Relaxed structures from a DFT study of a Ge dangling bond (backed by three Si) near the interface of SiO2 on relaxed Si0.75Ge0.25(001)

They can include metastable forms and reference structures, such as a clean host or a free molecule. Learned potentials proposed many of the starting structures, and made any amorphous part.

A periodic cell (Ge24H3O72Si112, net moment 1 μB), relaxed in HSE06:
211
Lattice="10.9898 0 0 0 10.9898 0 0.0872 0.6446 30.3031" pbc="T T T"
H 2.698 8.322 0.029
O 10.553 5.267 0.148
O 10.92 0.358 0.329
O 5.323 9.131 0.414
O 3.53 10.948 0.399
Ge 6.6 1.244 0.595
Ge 1.69 7.304 0.553
Si 4.67 4.719 0.731
Si 0.96 1.526 0.831
Si 6.561 6.252 0.752
Si 9.864 10.19 0.804
Si 9.471 4.341 0.921
Si 5.776 8.241 1.721
Si 2.742 0.401 1.802
Si 2.858 5.709 1.907
Si 0.099 8.495 1.945
Si 5.573 2.927 1.972
Si 8.21 0.227 2.059
Si 10.835 2.966 2.193
Si 8.19 5.65 2.29
Si 4.205 7.12 3.232
Si 1.537 9.829 3.24
Si 4.135 1.61 3.281
Si 1.441 4.337 3.282
Si 9.675 7.147 3.334
Si 6.939 9.678 3.272
Si 9.531 1.561 3.494
Si 6.91 4.159 3.5
Ge 5.501 0.119 4.605
Si 2.858 8.467 4.646
Ge 0.065 0.142 4.672
Si 2.79 2.97 4.673
Ge 0.045 5.698 4.679
Ge 5.487 5.662 4.691
Si 8.328 8.457 4.728
Si 8.271 2.909 4.897
Ge 6.865 1.487 6.142
Ge 1.43 1.585 6.081
Si 4.119 4.302 6.106
Si 9.675 4.322 6.133
Ge 1.457 7.102 6.067
Ge 6.937 7.051 6.085
Si 4.157 9.794 6.082
Si 9.676 9.79 6.116
Si 5.532 8.445 7.444
Si 2.809 0.176 7.454
Si 0.045 2.949 7.474
Si 5.494 2.931 7.469
Si 2.787 5.682 7.466
Si 8.303 5.673 7.484
Si 0.047 8.438 7.477
Si 8.311 11.141 7.487
Si 4.137 1.57 8.825
Si 9.658 1.571 8.813
Si 1.429 4.297 8.815
Si 6.926 4.274 8.804
Si 4.155 7.075 8.793
Si 9.647 7.07 8.823
Si 1.445 9.792 8.818
Si 6.924 9.778 8.81
Si 8.312 2.936 10.176
Si 2.803 2.955 10.179
Ge 11.004 5.646 10.185
Ge 5.517 5.664 10.162
Si 2.817 8.433 10.184
Si 8.279 8.44 10.174
Ge 0.049 11.17 10.197
Ge 5.54 11.169 10.187
Si 9.628 9.782 11.548
Ge 1.453 1.605 11.615
Ge 6.95 1.591 11.608
Si 4.146 4.297 11.571
Si 9.639 4.27 11.595
Ge 1.437 7.032 11.578
Ge 6.909 7.066 11.582
Si 4.17 9.785 11.575
Si 5.548 3.011 12.948
Si 8.279 5.652 12.931
Si 10.97 8.399 12.88
Si 2.861 11.177 12.943
Si 0.042 2.973 12.999
Si 2.787 5.611 12.976
Si 5.5 8.425 12.971
Si 8.332 11.155 12.958
Si 1.378 9.781 14.128
Si 4.254 1.6 14.285
Si 9.656 1.596 14.315
Si 6.876 4.404 14.347
Si 4.079 7.05 14.302
Si 9.652 6.986 14.269
Si 6.971 9.744 14.273
Si 1.44 4.276 14.417
Si 8.288 3.017 15.616
Si 2.638 8.421 15.554
Si 8.338 8.377 15.629
Ge 0.08 11.145 15.612
Ge 5.681 11.178 15.64
Si 2.826 2.832 15.725
Ge 0.058 5.729 15.793
Ge 5.469 5.812 15.778
Ge 3.749 10.152 16.684
Si 2.015 0.829 16.819
Si 10.117 9.347 16.825
Si 7.11 1.585 16.995
Si 0.869 7.703 16.957
Si 4.198 4.235 17.061
Si 6.898 7.247 17.127
Ge 9.756 4.132 17.16
H 10.766 3.067 17.606
O 8.341 0.972 17.919
O 7.55 6.116 18.087
H 3.941 9.75 18.137
Si 5.458 2.626 18.25
O 3.275 5.066 18.179
O 6.321 8.382 18.175
O 9.723 9.775 18.372
O 1.838 0.693 18.481
O 4.333 1.497 18.648
O 1.086 7.59 18.607
Si 8.732 5.4 18.916
Si 8.832 10.934 19.06
O 0.872 5.108 19.306
Si 2.9 1.51 19.394
O 2.245 2.963 19.387
Si 2.366 4.537 19.411
O 9.749 6.556 19.449
Si 6.46 9.05 19.644
O 6.052 3.141 19.665
Si 0.359 6.6 19.66
O 7.481 10.292 19.672
O 9.715 0.697 20.204
O 8.057 4.708 20.223
O 5.007 9.575 20.159
Si 6.61 4.194 20.732
O 2.97 4.928 20.845
O 6.986 7.983 20.757
O 3.153 1.059 20.911
O 5.535 5.391 20.859
O 3.804 7.381 20.895
O 0.747 6.919 21.189
Si 4.113 5.888 21.418
Si 4.203 8.866 21.381
Si 10.28 11.313 21.679
O 2.885 9.665 21.835
O 0.876 0.499 21.927
O 9.976 9.744 21.873
O 6.773 3.426 22.131
Si 2.456 11.21 22.094
Si 6.74 8.037 22.362
O 5.276 8.706 22.605
O 9.486 1.158 22.802
Si 0.445 6.663 22.751
O 6.848 6.549 22.949
O 4.036 5.842 23.025
O 10.139 7.518 23.138
O 7.841 8.926 23.113
O 10.94 5.176 23.151
Si 9.445 8.947 23.16
O 2.998 0.619 23.56
O 1.764 7.009 23.629
O 5.024 2.216 23.746
Si 6.373 3.076 23.651
Si 9.09 1.849 24.204
O 7.52 2.143 24.263
O 9.911 3.204 24.347
Si 3.098 6.329 24.252
Si 10.039 4.788 24.443
Si 7.045 5.874 24.404
O 6.234 4.473 24.465
O 8.606 5.521 24.544
O 9.862 9.581 24.547
Si 3.946 1.394 24.617
O 2.758 5.042 25.148
O 3.898 7.391 25.169
O 3.042 2.461 25.412
O 9.419 0.948 25.493
O 6.489 6.93 25.507
O 4.64 11.421 25.732
O 10.808 5.167 25.804
Si 10.071 10.511 25.806
O 0.676 10.638 26.017
Si 3.144 3.871 26.173
Si 5.135 7.515 26.214
O 5.233 9.06 26.689
O 4.582 4.085 26.871
Si 4.496 10.462 27.043
O 9.398 9.858 27.125
O 2.917 10.231 27.308
O 2.14 3.866 27.409
Si 10.552 5.085 27.386
Si 1.441 10.832 27.424
O 4.888 6.607 27.528
O 1.379 1.399 27.784
O 9.056 5.585 27.753
O 10.704 3.559 27.953
Si 5.124 5.079 28.02
O 0.639 6.098 28.064
O 6.677 4.665 28.166
Si 1.176 2.913 28.254
O 5.068 11.099 28.439
O 0.622 9.996 28.539
Si 10.051 9.531 28.563
Si 7.929 5.371 28.884
O 10.073 7.976 28.935
Si 0.268 6.955 29.389
O 4.412 4.938 29.467
O 7.378 6.76 29.553
O 9.246 10.313 29.719
O 1.545 2.997 29.816
O 8.53 4.411 30.063
Si 5.083 11.23 30.079

A periodic cell (Ge24H3O72Si112, charge -1), relaxed in HSE06:
211
Lattice="10.9898 0 0 0 10.9898 0 0.0872 0.6446 30.3031" pbc="T T T"
H 2.728 8.355 0.086
Ge 6.772 1.359 0.229
O 10.634 5.282 0.187
O 10.908 0.343 0.351
O 5.293 9.122 0.438
O 3.526 10.943 0.412
Ge 1.723 7.325 0.589
Si 0.948 1.514 0.84
Si 4.709 4.674 0.761
Si 6.561 6.262 0.766
Si 9.822 10.204 0.846
Si 9.505 4.373 0.921
Si 5.772 8.249 1.735
Si 2.751 0.408 1.803
Si 5.645 2.815 1.886
Si 2.88 5.692 1.914
Si 8.109 0.276 1.99
Si 0.091 8.501 1.961
Si 10.821 2.957 2.2
Si 8.195 5.647 2.295
Si 4.209 7.113 3.243
Si 1.537 9.836 3.244
Si 4.159 1.632 3.259
Si 1.441 4.327 3.28
Si 9.674 7.143 3.346
Si 6.955 9.696 3.263
Si 9.489 1.53 3.459
Si 6.891 4.12 3.452
Ge 5.495 0.117 4.589
Si 2.855 8.464 4.645
Ge 0.047 0.146 4.658
Si 2.796 2.96 4.663
Ge 5.499 5.64 4.673
Ge 0.045 5.689 4.679
Si 8.319 8.459 4.725
Si 8.266 2.904 4.872
Ge 6.861 1.484 6.127
Ge 1.424 1.581 6.068
Si 4.12 4.297 6.097
Si 9.668 4.309 6.123
Ge 6.936 7.039 6.075
Ge 1.455 7.097 6.065
Si 4.159 9.793 6.075
Si 9.673 9.788 6.111
Si 2.803 0.171 7.444
Si 5.531 8.437 7.434
Si 0.041 2.943 7.467
Si 5.493 2.925 7.462
Si 2.789 5.676 7.46
Si 8.302 5.663 7.478
Si 0.044 8.435 7.473
Si 8.306 11.14 7.479
Si 4.134 1.564 8.817
Si 9.654 1.567 8.809
Si 1.427 4.292 8.807
Si 6.924 4.267 8.8
Si 4.155 7.072 8.789
Si 9.644 7.063 8.817
Si 1.444 9.787 8.814
Si 6.923 9.772 8.801
Si 2.801 2.95 10.174
Si 8.309 2.931 10.175
Ge 11.003 5.641 10.179
Ge 5.516 5.658 10.157
Si 2.815 8.429 10.181
Si 8.276 8.434 10.168
Ge 0.046 11.165 10.192
Ge 5.536 11.163 10.18
Si 9.626 9.776 11.544
Ge 1.452 1.599 11.611
Ge 6.947 1.583 11.605
Si 4.144 4.292 11.567
Si 9.637 4.266 11.592
Ge 1.434 7.027 11.574
Ge 6.907 7.061 11.579
Si 4.169 9.78 11.572
Si 5.545 3.005 12.945
Si 8.277 5.647 12.929
Si 10.968 8.394 12.878
Si 2.859 11.172 12.941
Si 0.04 2.968 12.996
Si 2.784 5.606 12.973
Si 5.498 8.42 12.97
Si 8.33 11.148 12.956
Si 1.376 9.776 14.128
Si 4.253 1.595 14.285
Si 9.655 1.589 14.313
Si 6.874 4.396 14.345
Si 4.075 7.045 14.3
Si 9.65 6.982 14.269
Si 6.969 9.738 14.274
Si 1.437 4.27 14.416
Si 8.285 3.008 15.616
Si 2.635 8.415 15.555
Si 8.338 8.374 15.632
Ge 0.08 11.14 15.615
Ge 5.681 11.173 15.643
Si 2.822 2.825 15.725
Ge 0.056 5.724 15.793
Ge 5.467 5.807 15.774
Ge 3.747 10.146 16.685
Si 2.014 0.824 16.824
Si 10.117 9.345 16.83
Si 7.111 1.579 17.001
Si 0.866 7.697 16.96
Si 4.195 4.23 17.056
Si 6.894 7.242 17.124
Ge 9.75 4.127 17.157
H 10.758 3.063 17.612
O 8.336 0.972 17.94
O 7.542 6.112 18.089
H 3.938 9.745 18.139
Si 5.456 2.625 18.247
O 3.272 5.058 18.178
O 6.318 8.378 18.174
O 9.727 9.777 18.38
O 1.842 0.685 18.489
O 1.084 7.582 18.612
O 4.335 1.494 18.651
Si 8.725 5.394 18.914
Si 8.834 10.93 19.075
O 0.867 5.098 19.303
Si 2.904 1.503 19.4
O 2.244 2.956 19.393
Si 2.363 4.53 19.409
O 9.745 6.549 19.445
Si 6.457 9.04 19.645
O 6.045 3.147 19.662
Si 0.354 6.589 19.66
O 7.484 10.278 19.682
O 9.711 0.689 20.226
O 8.05 4.709 20.224
O 5.006 9.57 20.161
Si 6.602 4.195 20.734
O 2.964 4.926 20.842
O 6.976 7.966 20.753
O 3.165 1.059 20.918
O 5.527 5.393 20.861
O 3.793 7.381 20.893
O 0.737 6.9 21.191
Si 4.103 5.888 21.421
Si 4.199 8.862 21.383
Si 10.29 11.324 21.702
O 2.887 9.668 21.84
O 0.889 0.512 21.927
O 9.995 9.758 21.914
O 6.764 3.423 22.13
Si 2.467 11.216 22.107
Si 6.737 8.027 22.36
O 5.273 8.694 22.602
O 9.511 1.188 22.82
Si 0.428 6.645 22.754
O 4.023 5.84 23.024
O 6.855 6.544 22.954
O 10.913 5.16 23.15
O 10.123 7.508 23.129
O 7.835 8.932 23.093
Si 9.438 8.94 23.177
O 3.008 0.619 23.571
O 1.747 6.988 23.63
O 5.037 2.198 23.748
Si 6.372 3.077 23.654
Si 9.103 1.855 24.235
O 7.536 2.167 24.263
Si 3.09 6.325 24.259
O 9.936 3.199 24.421
Si 7.034 5.871 24.416
O 6.213 4.475 24.459
Si 10.038 4.79 24.469
Si 3.959 1.39 24.638
O 8.591 5.5 24.555
O 9.824 9.539 24.585
O 2.768 5.042 25.16
O 3.887 7.404 25.153
O 3.057 2.471 25.412
O 9.393 0.917 25.501
O 6.471 6.934 25.503
O 10.822 5.227 25.8
Si 10.049 10.484 25.834
O 4.651 11.427 25.752
O 0.655 10.619 26.016
Si 3.159 3.872 26.193
Si 5.114 7.525 26.215
O 5.217 9.066 26.683
O 4.598 4.087 26.883
Si 4.492 10.471 27.078
O 9.389 9.84 27.158
O 2.901 10.252 27.285
O 2.149 3.864 27.421
Si 10.564 5.139 27.388
Si 1.425 10.842 27.421
O 4.85 6.612 27.516
O 1.33 1.416 27.744
O 9.073 5.666 27.728
O 10.701 3.604 27.929
Si 5.137 5.095 28.028
O 6.707 4.745 28.122
O 0.668 6.124 28.075
Si 1.154 2.924 28.249
O 0.62 10.012 28.547
O 5.048 11.074 28.471
Si 10.054 9.532 28.601
Si 7.947 5.446 28.867
O 10.102 7.977 28.971
Si 0.318 6.975 29.416
O 4.442 4.947 29.475
O 7.37 6.815 29.552
O 9.239 10.302 29.746
O 1.513 2.982 29.809
O 8.59 4.502 30.024
Si 5.131 11.272 30.137

A periodic cell (Ge48H7O144Si224, charge +1), relaxed in HSE06:
423
Lattice="10.9898 10.9898 0 -10.9898 10.9898 0 0.0872 0.6446 30.3031" pbc="T T T"
H 2.718 8.352 0.047
O -0.509 16.239 0.116
O -0.382 5.287 0.157
O -0.082 0.351 0.321
O -0.081 11.364 0.33
O -5.659 9.143 0.42
O 5.305 9.103 0.424
O -7.469 10.95 0.38
O 3.52 10.915 0.422
Ge 1.699 7.333 0.542
Ge 6.599 12.19 0.536
Ge 1.666 18.257 0.535
Si 4.627 4.754 0.706
Si -4.425 6.257 0.741
Si 4.679 15.697 0.717
Si 0.941 1.527 0.815
Si -1.112 10.183 0.783
Si 9.855 10.176 0.788
Si 0.973 12.514 0.838
Si -4.429 17.225 0.753
Si -1.496 4.376 0.902
Ge -4.506 12.168 0.876
Si -1.542 15.297 0.931
Si -5.226 8.226 1.728
Si 5.772 8.224 1.729
Si -8.275 11.375 1.791
Si 2.74 11.379 1.818
Si 2.832 5.721 1.908
Si 0.1 8.499 1.945
Si 5.585 13.891 1.937
Si 2.859 16.684 1.893
Si 0.091 19.47 1.928
Si 8.196 11.194 2.046
Si -5.444 14.013 2.025
Si -2.718 11.208 2.119
Si -0.17 2.966 2.176
Si -0.139 13.961 2.195
Si -2.792 5.66 2.276
Si -2.799 16.635 2.293
Si -6.803 7.116 3.226
Si 4.196 7.115 3.233
Si -9.463 9.81 3.23
Si 1.537 9.826 3.247
Si 1.427 4.329 3.267
Si -1.317 7.15 3.326
Si -4.07 9.662 3.282
Si 6.946 9.662 3.272
Si -6.865 12.559 3.274
Si 4.14 12.605 3.272
Si 1.45 15.327 3.285
Si -1.317 18.135 3.331
Si 9.514 12.548 3.471
Si -1.425 12.577 3.53
Si 6.917 15.141 3.466
Si -4.065 15.181 3.546
Si -8.142 8.461 4.648
Ge -5.487 11.102 4.628
Ge 5.504 11.107 4.599
Ge 0.06 0.146 4.652
Si 2.793 2.984 4.664
Ge -5.495 5.658 4.667
Ge 0.043 5.698 4.676
Ge 5.481 5.688 4.715
Si -2.646 8.459 4.736
Si 2.852 8.462 4.654
Si 8.33 8.453 4.733
Ge 0.086 11.132 4.692
Si 2.801 13.96 4.673
Ge 0.046 16.688 4.676
Si -2.723 2.907 4.882
Si -2.715 13.901 4.921
Ge 1.435 1.575 6.065
Si -1.317 4.317 6.119
Si 4.121 4.305 6.107
Ge -4.058 7.048 6.075
Ge 1.455 7.097 6.069
Ge 6.943 7.062 6.103
Si -6.841 9.783 6.086
Si -1.305 9.796 6.122
Si 4.16 9.795 6.076
Si 9.683 9.793 6.107
Ge 6.865 12.476 6.135
Ge 1.447 12.581 6.091
Si -1.306 15.319 6.142
Si 4.128 15.299 6.097
Ge 1.453 18.089 6.071
Ge -4.122 12.478 6.158
Si -5.458 8.441 7.446
Si 0.05 2.952 7.462
Si -2.682 5.671 7.478
Si 2.786 5.68 7.471
Si 0.049 8.436 7.484
Si 5.53 8.454 7.452
Si -2.674 11.135 7.497
Si 8.316 11.141 7.48
Si -8.181 11.164 7.456
Si 2.818 11.163 7.461
Si -5.5 13.924 7.477
Si 0.051 13.941 7.479
Si 5.497 13.923 7.464
Si -2.683 16.663 7.494
Si 2.793 16.67 7.464
Si 0.045 19.432 7.479
Si -1.327 1.572 8.803
Si -4.061 4.273 8.799
Si 1.431 4.293 8.813
Si -6.835 7.073 8.794
Si -1.344 7.069 8.822
Si 4.156 7.077 8.793
Si -9.545 9.791 8.82
Si -4.064 9.772 8.811
Si 1.45 9.791 8.82
Si 6.931 9.783 8.809
Si -6.856 12.56 8.828
Si -1.33 12.565 8.815
Si 4.142 12.565 8.826
Si -4.06 15.262 8.809
Si 1.437 15.288 8.816
Si -1.342 18.065 8.828
Si -2.673 2.936 10.175
Ge 0.017 5.646 10.184
Si -8.173 8.431 10.188
Si -2.712 8.435 10.18
Si 2.817 8.43 10.19
Ge -5.446 11.171 10.187
Ge 0.053 11.171 10.198
Ge 5.548 11.177 10.187
Si -8.19 13.943 10.187
Si -2.677 13.923 10.184
Si 2.804 13.944 10.186
Ge 0.021 16.639 10.186
Ge -5.471 16.657 10.163
Ge 5.521 16.654 10.161
Si -2.713 19.432 10.18
Ge 0.051 22.164 10.196
Si -1.359 9.783 11.545
Si -1.359 20.776 11.546
Si -1.347 4.27 11.592
Ge 1.438 7.028 11.58
Ge -4.082 7.063 11.585
Si -6.818 9.786 11.57
Si 4.175 9.789 11.568
Ge -9.54 12.594 11.619
Ge -4.039 12.577 11.613
Ge 1.451 12.595 11.617
Ge 6.955 12.582 11.611
Si -6.841 15.289 11.569
Si -1.346 15.263 11.593
Si 4.151 15.289 11.569
Ge 1.439 18.021 11.583
Ge -4.081 18.056 11.585
Si -2.709 5.649 12.932
Si -0.018 8.399 12.881
Si -8.126 11.177 12.941
Si 2.864 11.177 12.939
Si -2.708 16.641 12.933
Si -0.018 19.392 12.882
Si 0.04 2.973 13.005
Si 2.789 5.609 12.98
Si -5.492 8.426 12.972
Si 5.498 8.428 12.971
Si -2.654 11.15 12.962
Si 8.337 11.154 12.962
Si -5.441 14.004 12.951
Si 0.041 13.964 13.004
Si 5.551 14.005 12.951
Si 2.791 16.599 12.98
Si 1.383 9.782 14.124
Si 1.383 20.773 14.127
Si -1.335 6.983 14.267
Si 4.075 7.057 14.301
Si -4.016 9.736 14.272
Si 6.975 9.739 14.271
Si -6.734 12.589 14.284
Si -1.332 12.583 14.319
Si 4.256 12.589 14.283
Si 9.657 12.584 14.322
Si -4.112 15.395 14.35
Si -1.335 17.976 14.269
Si 4.075 18.046 14.303
Si 1.443 4.273 14.419
Si 1.444 15.263 14.419
Si 6.878 15.395 14.35
Si -2.652 8.368 15.632
Si 2.636 8.426 15.558
Ge 0.087 11.14 15.611
Ge -5.307 11.172 15.637
Ge 5.682 11.173 15.636
Si -2.703 14.006 15.622
Si 8.286 14.007 15.624
Si -2.652 19.363 15.634
Si 2.636 19.416 15.56
Ge 0.087 22.131 15.614
Si -8.154 13.823 15.729
Si 2.836 13.822 15.729
Ge 0.053 5.722 15.796
Ge 5.466 5.82 15.78
Ge 0.055 16.714 15.796
Ge 5.467 16.807 15.78
Ge -7.238 10.156 16.688
Ge 3.752 10.154 16.687
Si -0.873 9.344 16.82
Si -8.969 11.822 16.818
Si 2.021 11.82 16.819
Si -0.873 20.335 16.825
Si 0.863 7.699 16.953
Si -3.883 12.572 16.994
Si 7.105 12.571 16.993
Si 0.864 18.69 16.957
Si -4.095 7.243 17.13
Si 6.894 7.249 17.13
Si -6.789 15.231 17.067
Si 4.203 15.228 17.068
Ge -1.234 4.13 17.168
Ge -1.234 15.121 17.165
H -0.224 3.066 17.613
H -0.224 14.057 17.612
O -2.649 11.966 17.917
O 8.341 11.964 17.912
O -3.448 6.107 18.088
H -7.045 9.756 18.14
H 3.945 9.753 18.139
O -3.444 17.104 18.087
O 3.27 5.067 18.181
O -4.665 8.382 18.175
O 6.323 8.386 18.178
O 3.276 16.058 18.181
Si -5.531 13.618 18.25
Si 5.459 13.614 18.254
O -1.271 9.774 18.366
O -1.27 20.766 18.37
O -9.154 11.685 18.479
O 1.837 11.681 18.479
O 1.084 7.594 18.603
O -6.662 12.495 18.646
O 1.088 18.584 18.606
O 4.329 12.49 18.651
Si -2.261 5.401 18.92
Si -2.258 16.394 18.916
Si -2.158 10.934 19.056
Si 8.831 10.938 19.056
O 0.867 5.114 19.308
O 0.87 16.101 19.301
O 2.236 2.965 19.39
Si 2.36 4.539 19.413
O -1.245 6.562 19.444
Si -8.095 12.503 19.394
Si 2.894 12.501 19.395
O 2.238 13.954 19.38
Si 2.363 15.528 19.41
O -1.24 17.552 19.445
Si -4.528 9.051 19.644
Si 6.46 9.056 19.646
Si 0.355 6.607 19.657
O -3.51 10.295 19.669
O 7.478 10.3 19.67
O -4.929 14.126 19.664
O 6.063 14.122 19.667
Si 0.359 17.592 19.657
O -2.932 4.71 20.229
O -5.982 9.573 20.157
O 5.006 9.579 20.162
O -1.272 11.682 20.2
O 9.715 11.696 20.196
O -2.93 15.703 20.224
Si -4.379 15.187 20.727
Si 6.613 15.176 20.736
O 2.966 4.931 20.846
O -4.001 7.986 20.758
O 6.987 7.991 20.76
O 2.966 15.915 20.845
O -5.457 16.383 20.844
O 3.802 7.384 20.895
O -7.841 12.047 20.909
O 3.141 12.054 20.913
O 5.533 16.368 20.865
O 3.811 18.366 20.895
O 0.742 6.932 21.185
O 0.751 17.905 21.187
Si 4.114 5.889 21.412
Si -6.785 8.862 21.378
Si 4.2 8.868 21.382
Si 4.111 16.871 21.419
Si -0.715 11.301 21.674
Si 10.275 11.316 21.671
O -8.106 9.658 21.83
O 2.883 9.667 21.838
O -1.015 9.73 21.863
O -10.118 11.476 21.922
O 0.867 11.485 21.936
O -1.036 20.739 21.857
Si -8.538 11.202 22.086
Si 2.449 11.211 22.096
O -4.222 14.426 22.131
O 6.778 14.407 22.136
Si -4.25 8.038 22.361
Si 6.736 8.039 22.363
O -5.713 8.71 22.604
O 5.271 8.705 22.607
Si 0.449 6.665 22.746
Si 0.443 17.654 22.747
O -1.527 12.121 22.797
O 9.489 12.159 22.795
O -4.15 6.549 22.948
O -4.146 17.537 22.945
O 4.048 5.837 23.02
O 4.027 16.829 23.027
O -0.052 5.178 23.135
O -3.146 8.919 23.121
O 7.835 8.924 23.124
O -0.859 18.507 23.119
Si -1.55 19.937 23.146
O -0.84 7.521 23.157
Si -1.541 8.946 23.159
O -0.043 16.167 23.158
O 1.772 7.001 23.622
O -7.995 11.6 23.553
O 2.992 11.612 23.561
Si -4.629 14.07 23.645
O 1.757 18.008 23.631
O -5.996 13.238 23.74
Si 6.38 14.061 23.655
O 5.036 13.19 23.756
Si 3.104 6.317 24.243
Si -1.929 12.826 24.187
Si 9.103 12.846 24.2
Si 3.092 17.327 24.25
O -3.503 13.105 24.251
O 7.532 13.138 24.274
O -1.121 14.191 24.303
O -1.067 3.212 24.351
Si -0.95 4.797 24.43
Si -3.949 5.872 24.4
Si -0.959 15.768 24.433
Si -3.938 16.866 24.398
O -2.388 5.522 24.539
O -1.122 9.598 24.539
O -4.741 15.461 24.474
O 6.232 15.46 24.465
O -2.376 16.53 24.545
O -1.11 20.574 24.526
Si -7.056 12.388 24.603
Si 3.944 12.381 24.619
O 2.758 5.023 25.129
O 3.899 7.367 25.179
O 2.753 16.049 25.16
O 3.893 18.397 25.159
O -7.972 13.429 25.421
O 3.048 13.462 25.406
O -4.507 6.93 25.506
O -1.59 11.948 25.493
O 9.447 11.942 25.484
O -4.493 17.917 25.506
O -6.339 11.433 25.715
O 4.617 11.41 25.741
O -0.176 5.191 25.786
Si -0.928 10.525 25.8
O -0.197 16.096 25.812
Si -0.902 21.499 25.785
O 0.664 10.666 26.026
O 0.696 21.61 26.005
Si 3.127 3.857 26.163
Si -5.861 7.524 26.202
Si 5.141 7.5 26.212
Si 3.149 14.868 26.169
O 5.234 9.043 26.692
O -5.762 9.071 26.686
O -6.425 15.053 26.87
O 4.591 15.085 26.863
Si 4.48 10.438 27.04
Si -6.488 10.479 27.022
O -1.602 9.86 27.117
O -1.583 20.851 27.104
O 2.904 10.177 27.298
O -8.059 10.285 27.336
O 2.121 3.869 27.399
Si -0.439 5.125 27.365
Si -9.557 10.844 27.42
Si 1.446 10.821 27.425
O 2.153 14.852 27.415
Si -0.447 16.013 27.391
O 4.912 6.585 27.53
O 4.872 17.615 27.522
O -1.929 5.65 27.725
O -9.675 12.399 27.772
O 1.446 12.371 27.813
O -1.95 16.485 27.778
O -0.306 3.604 27.953
O 0.644 6.133 28.047
O -0.269 14.494 27.968
Si -5.881 16.044 28.016
Si 5.127 16.088 28.004
O 6.688 15.704 28.146
O 0.618 17.045 28.06
Si 1.144 2.928 28.241
O -4.342 15.586 28.208
Si 1.21 13.886 28.264
O -5.887 11.12 28.425
O 5.037 11.071 28.445
O 0.608 10.001 28.541
Si -0.936 20.513 28.54
O 0.627 20.978 28.53
Si -0.952 9.536 28.554
Si -3.054 5.434 28.855
Si -3.078 16.291 28.906
O -0.925 18.953 28.895
O -0.926 7.988 28.956
Si 0.282 6.979 29.379
Si 0.234 17.916 29.369
O 4.379 4.928 29.462
O -3.62 6.813 29.536
O 4.42 15.932 29.453
H 7.4 13.378 29.611
O -3.608 17.694 29.562
O -1.758 10.33 29.709
O 9.246 10.295 29.702
O 1.53 2.995 29.802
O 1.57 13.986 29.83
O -2.436 4.487 30.033
Si -5.945 11.199 30.048
Si 5.066 11.201 30.082
O -2.507 15.321 30.106
H 2.759 19.914 30.295
